Relaxed point defects in Pt5Cd3 (I4/mmm)

Each is one defect in a periodic cell, named by the atoms that it adds and removes. Nearby atoms may have rearranged, and its site needn't be the most stable one. Unless it was free, the lattice is the bulk crystal's, which may come from another functional.

One interstitial B atom (BCd6Pt10), relaxed in r2SCAN with the lattice free:
17
Lattice="-5.8243 0 0 -5.8243 -5.8243 0 -11.6486 -0.0001 8.084" pbc="T T T"
Cd -5.815 -2.925 0.014
Cd -2.903 -0.013 0.014
Pt -5.815 -0.013 0.265
Pt -10.141 -4.339 2.025
Pt -7.314 -4.339 2.025
Pt -10.141 -1.512 2.025
Pt -7.314 -1.512 2.025
Cd -5.815 -0.013 3.82
Cd -11.639 -2.925 4.005
Pt -8.727 -2.925 4.01
Cd -8.727 -0.013 4.005
Pt -15.987 -4.361 6.027
Pt -13.116 -4.361 6.027
Pt -15.987 -1.489 6.027
Pt -13.116 -1.489 6.027
B -11.639 -0.013 6.337
Cd -20.376 -2.925 8.07
